Relaxed crystal structures

AgScCr2O8·2H2O (P-1), relaxed in r2SCAN+rVV10:
{"group": "P-1", "cell": {"a": 5.548, "b": 5.972, "c": 7.325, "alpha": 111.15, "beta": 89.62, "gamma": 118.21}, "sites": [["Ag", "1a", 0, 0, 0], ["Sc", "1b", 0, 0, 0.5], ["Cr", "2i", 0.3652, 0.7635, 0.1838], ["O", "2i", 0.1745, 0.9224, 0.2461], ["O", "2i", 0.2263, 0.4278, 0.5652], ["O", "2i", 0.2086, 0.474, 0.2131], ["O", "2i", 0.3169, 0.0299, 0.6718], ["O", "2i", 0.3948, 0.7023, 0.9556], ["H", "2i", 0.2452, 0.5021, 0.4634], ["H", "2i", 0.3009, 0.573, 0.7015]]}

AgSc(SO4)2 (C2/m), relaxed in r2SCAN+rVV10:
{"group": "C2/m", "cell": {"a": 8.256, "b": 5.345, "c": 7.136, "beta": 89.86}, "sites": [["Ag", "2c", 0, 0, 0.5], ["Sc", "2a", 0, 0, 0], ["S", "4i", 0.3575, 0, 0.2322], ["O", "4i", 0.2385, 0, 0.077], ["O", "4i", 0.2839, 0, 0.4158], ["O", "8j", 0.4624, 0.2257, 0.207]]}

Rb2AgScF6 (Fm-3m), relaxed in r2SCAN+rVV10:
{"group": "Fm-3m", "cell": {"a": 8.759}, "sites": [["Rb", "8c", 0.25, 0.25, 0.25], ["Ag", "4b", 0.5, 0.5, 0.5], ["Sc", "4a", 0, 0, 0], ["F", "24e", 0.2287, 0, 0]]}

Rb2AgScF6 (R-3), relaxed in r2SCAN+rVV10:
{"group": "R-3", "cell": {"a": 6.238, "c": 14.874}, "sites": [["Rb", "6c", 0, 0, 0.2491], ["Ag", "3a", 0, 0, 0], ["Sc", "3b", 0, 0, 0.5], ["F", "18f", 0.0328, 0.4765, 0.2443]]}

AgScF6 (P21/c), relaxed in r2SCAN+rVV10:
{"group": "P2_1/c", "cell": {"a": 7.395, "b": 5.166, "c": 5.777, "beta": 82.38}, "sites": [["Sc", "2a", 0, 0, 0], ["Ag", "2b", 0.5, 0, 0], ["F", "4e", 0.2545, 0.1553, -0.016], ["F", "4e", 0.936, 0.2083, 0.2952], ["F", "4e", 0.5844, 0.3082, 0.1289]]}

AgScF4 (P21/c), relaxed in r2SCAN+rVV10:
{"group": "P2_1/c", "cell": {"a": 7.48, "b": 5.2, "c": 5.532, "beta": 129.44}, "sites": [["Sc", "2a", 0, 0, 0], ["Ag", "2b", 0.5, 0, 0], ["F", "4e", 0.3122, 0.1392, 0.2116], ["F", "4e", 0.1035, 0.6833, 0.897]]}

Rb4AgScF10 (P4/mmm), relaxed in r2SCAN+rVV10:
{"group": "P4/mmm", "cell": {"a": 6.182, "c": 7.803}, "sites": [["Rb", "4i", 0, 0.5, 0.2615], ["Ag", "1a", 0, 0, 0], ["Sc", "1d", 0.5, 0.5, 0.5], ["F", "2h", 0.5, 0.5, 0.246], ["F", "4j", 0.218, 0.218, 0], ["F", "4k", 0.2678, 0.2678, 0.5]]}

Ag4CoSc3O8 (R-3m), relaxed in r2SCAN+rVV10:
{"group": "R-3m", "cell": {"a": 6.2, "c": 18.534}, "sites": [["Ag", "3a", 0, 0, 0], ["Ag", "9e", 0.5, 0, 0], ["Co", "3b", 0, 0, 0.5], ["Sc", "9d", 0.5, 0, 0.5], ["O", "6c", 0, 0, 0.1117], ["O", "18h", 0.4892, 0.5108, 0.1118]]}

AgScF6 (P-1), relaxed in r2SCAN+rVV10:
{"group": "P-1", "cell": {"a": 6.039, "b": 5.652, "c": 5.503, "alpha": 51.51, "beta": 52.86, "gamma": 50.48}, "sites": [["Sc", "1a", 0, 0, 0], ["Ag", "1h", 0.5, 0.5, 0.5], ["F", "2i", 0.7218, 0.0933, 0.4311], ["F", "2i", 0.3901, 0.7531, 0.1106], ["F", "2i", 0.0543, 0.399, 0.7741]]}

Ag3ScF12 (R-3), relaxed in r2SCAN+rVV10:
{"group": "R-3", "cell": {"a": 12.221, "c": 5.039}, "sites": [["Sc", "3a", 0, 0, 0], ["Ag", "9d", 0.5, 0, 0.5], ["F", "18f", 0.1512, 0.1015, 0.2392], ["F", "18f", 0.3068, 0.2318, 0.8477]]}

AgScF6 (P21/c), relaxed in r2SCAN:
{"group": "P2_1/c", "cell": {"a": 7.596, "b": 5.392, "c": 5.781, "beta": 86.01}, "sites": [["Sc", "2a", 0, 0, 0], ["Ag", "2b", 0.5, 0, 0], ["F", "4e", 0.2527, 0.1254, 0.9907], ["F", "4e", 0.9484, 0.2292, 0.2734], ["F", "4e", 0.5691, 0.2982, 0.1438]]}

Ag2ScGaF12 (P-1), relaxed in r2SCAN+rVV10:
{"group": "P-1", "cell": {"a": 7.263, "b": 5.095, "c": 5.609, "alpha": 90.08, "beta": 81.85, "gamma": 88.91}, "sites": [["Sc", "1a", 0, 0, 0], ["Ga", "1g", 0, 0.5, 0.5], ["Ag", "1d", 0.5, 0, 0], ["Ag", "1h", 0.5, 0.5, 0.5], ["F", "2i", 0.254, 0.1652, 0.9685], ["F", "2i", 0.2457, 0.3506, 0.4705], ["F", "2i", 0.9371, 0.2333, 0.2947], ["F", "2i", 0.9358, 0.2855, 0.7741], ["F", "2i", 0.5911, 0.3143, 0.1177], ["F", "2i", 0.5858, 0.1791, 0.6175]]}

YAg2ScF12 (P-1), relaxed in r2SCAN+rVV10:
{"group": "P-1", "cell": {"a": 7.023, "b": 5.351, "c": 6.218, "alpha": 89.07, "beta": 78.19, "gamma": 103.24}, "sites": [["Sc", "1a", 0, 0, 0], ["Y", "1g", 0, 0.5, 0.5], ["Ag", "1d", 0.5, 0, 0], ["Ag", "1h", 0.5, 0.5, 0.5], ["F", "2i", 0.3018, 0.1699, 0.9221], ["F", "2i", 0.2476, 0.2597, 0.5042], ["F", "2i", 0.9719, 0.221, 0.2527], ["F", "2i", 0.9287, 0.2513, 0.8078], ["F", "2i", 0.5921, 0.2931, 0.1526], ["F", "2i", 0.6509, 0.2685, 0.5892]]}

Ag2ScInF12 (P-1), relaxed in r2SCAN:
{"group": "P-1", "cell": {"a": 7.534, "b": 5.321, "c": 5.846, "alpha": 89.94, "beta": 84.18, "gamma": 90.3}, "sites": [["Sc", "1a", 0, 0, 0], ["In", "1g", 0, 0.5, 0.5], ["Ag", "1d", 0.5, 0, 0], ["Ag", "1h", 0.5, 0.5, 0.5], ["F", "2i", 0.2536, 0.136, 0.9918], ["F", "2i", 0.257, 0.3491, 0.4936], ["F", "2i", 0.9407, 0.2063, 0.2875], ["F", "2i", 0.9413, 0.2875, 0.7967], ["F", "2i", 0.5731, 0.2991, 0.1421], ["F", "2i", 0.5805, 0.2054, 0.6407]]}

Ag2ScInF12 (P-1), relaxed in r2SCAN+rVV10:
{"group": "P-1", "cell": {"a": 7.39, "b": 5.132, "c": 5.842, "alpha": 89.91, "beta": 82.08, "gamma": 90.59}, "sites": [["Sc", "1a", 0, 0, 0], ["In", "1g", 0, 0.5, 0.5], ["Ag", "1d", 0.5, 0, 0], ["Ag", "1h", 0.5, 0.5, 0.5], ["F", "2i", 0.2551, 0.1575, 0.9894], ["F", "2i", 0.2574, 0.3285, 0.4915], ["F", "2i", 0.9325, 0.1905, 0.3009], ["F", "2i", 0.9331, 0.3025, 0.8107], ["F", "2i", 0.5846, 0.3072, 0.1338], ["F", "2i", 0.5909, 0.198, 0.6316]]}

YAg2ScF12 (P-1), relaxed in r2SCAN:
{"group": "P-1", "cell": {"a": 7.086, "b": 5.421, "c": 6.217, "alpha": 89.24, "beta": 78.66, "gamma": 102.21}, "sites": [["Sc", "1a", 0, 0, 0], ["Y", "1g", 0, 0.5, 0.5], ["Ag", "1d", 0.5, 0, 0], ["Ag", "1h", 0.5, 0.5, 0.5], ["F", "2i", 0.2971, 0.1613, 0.9254], ["F", "2i", 0.2514, 0.2664, 0.5058], ["F", "2i", 0.9732, 0.2225, 0.2523], ["F", "2i", 0.934, 0.2514, 0.8043], ["F", "2i", 0.5896, 0.292, 0.1491], ["F", "2i", 0.6527, 0.2728, 0.59]]}
